Relaxed crystal structures

NaNbO(SeO3)2 (Cmc21), relaxed in r2SCAN+rVV10:
{"group": "Cmc2_1", "cell": {"a": 10.869, "b": 7.574, "c": 7.326}, "sites": [["Na", "4a", 0, 0.0304, 0], ["Nb", "4a", 0, 0.4871, 0.466], ["Se", "8b", 0.2069, 0.2259, 0.7377], ["O", "4a", 0, 0.411, 0.2301], ["O", "8b", 0.1281, 0.3268, 0.9189], ["O", "8b", 0.1292, 0.3225, 0.5526], ["O", "8b", 0.1406, 0.03, 0.7416]]}

AlNbO4 (C2/m), relaxed in r2SCAN+rVV10:
{"group": "C2/m", "cell": {"a": 12.111, "b": 3.759, "c": 6.471, "beta": 107.79}, "sites": [["Nb", "4i", 0.1047, 0, 0.7368], ["Al", "4i", 0.202, 0, 0.3237], ["O", "4i", 0.1408, 0, 0.0268], ["O", "4i", 0.2634, 0, 0.6422], ["O", "4i", 0.0574, 0, 0.3629], ["O", "4i", 0.3577, 0, 0.2971]]}

Li3NbO4 (P2/c), relaxed in r2SCAN+rVV10:
{"group": "P2/c", "cell": {"a": 5.087, "b": 5.985, "c": 5.094, "beta": 108.81}, "sites": [["Nb", "2e", 0, 0.1585, 0.25], ["Li", "2e", 0, 0.6284, 0.25], ["Li", "2f", 0.5, 0.8705, 0.25], ["Li", "2f", 0.5, 0.4107, 0.25], ["O", "4g", 0.2265, 0.1105, 0.0021], ["O", "4g", 0.2435, 0.3648, 0.4841]]}

KNb(BO3)2 (R-3), relaxed in r2SCAN+rVV10:
{"group": "R-3", "cell": {"a": 5.067, "c": 16.474}, "sites": [["K", "3a", 0, 0, 0], ["Nb", "3b", 0, 0, 0.5], ["B", "6c", 0, 0, 0.2355], ["O", "18f", 0.2056, -0.1003, 0.2362]]}

LiMg3NbO6 (C2), relaxed in r2SCAN+rVV10:
{"group": "C2", "cell": {"a": 5.193, "b": 8.923, "c": 5.084, "beta": 110.17}, "sites": [["Nb", "2a", 0, 0, 0], ["Li", "2a", 0, 0.34, 0], ["Mg", "2b", 0, 0.5085, 0.5], ["Mg", "2b", 0, 0.1777, 0.5], ["Mg", "2b", 0, 0.8241, 0.5], ["O", "4c", 0.7774, -0.0052, 0.247], ["O", "4c", 0.231, 0.1616, 0.2614], ["O", "4c", 0.2509, 0.8518, 0.2577]]}

Ba2InNbO6 (Fm-3m), relaxed in r2SCAN+rVV10:
{"group": "Fm-3m", "cell": {"a": 8.281}, "sites": [["Ba", "8c", 0.25, 0.25, 0.25], ["Nb", "4a", 0, 0, 0], ["In", "4b", 0.5, 0.5, 0.5], ["O", "24e", 0.24, 0, 0]]}

Mg2InNbO6 (R3), relaxed in r2SCAN+rVV10:
{"group": "R3", "cell": {"a": 5.261, "c": 13.994}, "sites": [["Nb", "3a", 0, 0, 0.152], ["Mg", "3a", 0, 0, 0.3613], ["Mg", "3a", 0, 0, 0.654], ["In", "3a", 0, 0, 0.8742], ["O", "9b", 0.2777, -0.0211, 0.2557], ["O", "9b", 0.3409, 0.3079, 0.0904]]}

Mg2InNbO6 (P-1), relaxed in r2SCAN+rVV10:
{"group": "P-1", "cell": {"a": 6.173, "b": 6.166, "c": 6.112, "alpha": 91.42, "beta": 92.21, "gamma": 91.33}, "sites": [["Nb", "1a", 0, 0, 0], ["Nb", "1h", 0.5, 0.5, 0.5], ["In", "2i", 0.2473, 0.4289, 0.93], ["Mg", "2i", 0.9373, 0.2454, 0.4413], ["Mg", "2i", 0.4324, 0.9464, 0.2544], ["O", "2i", 0.4184, 0.5881, 0.1921], ["O", "2i", 0.1959, 0.422, 0.5705], ["O", "2i", 0.5716, 0.2015, 0.4186], ["O", "2i", 0.3056, 0.0872, 0.9489], ["O", "2i", 0.9611, 0.3067, 0.1075], ["O", "2i", 0.0958, 0.9458, 0.3011]]}

LiIn2NbO6 (R3), relaxed in r2SCAN+rVV10:
{"group": "R3", "cell": {"a": 5.355, "c": 14.271}, "sites": [["Nb", "3a", 0, 0, 0.158], ["Li", "3a", 0, 0, 0.3652], ["In", "3a", 0, 0, 0.6583], ["In", "3a", 0, 0, 0.8763], ["O", "9b", 0.283, -0.0104, 0.2591], ["O", "9b", 0.3392, 0.2914, 0.0977]]}

Zn2InNbO6 (R3), relaxed in r2SCAN+rVV10:
{"group": "R3", "cell": {"a": 5.268, "c": 14.099}, "sites": [["Nb", "3a", 0, 0, 0.155], ["Zn", "3a", 0, 0, 0.3684], ["In", "3a", 0, 0, 0.6571], ["Zn", "3a", 0, 0, 0.8883], ["O", "9b", 0.2912, -0.0013, 0.2548], ["O", "9b", 0.3323, 0.3112, 0.0911]]}

Mg2InNbO6 (R3), relaxed in r2SCAN:
{"group": "R3", "cell": {"a": 5.243, "c": 14.121}, "sites": [["Nb", "3a", 0, 0, 0.155], ["Mg", "3a", 0, 0, 0.3619], ["In", "3a", 0, 0, 0.6492], ["Mg", "3a", 0, 0, 0.8643], ["O", "9b", 0.2952, 0.01, 0.2555], ["O", "9b", 0.3425, 0.315, 0.0941]]}
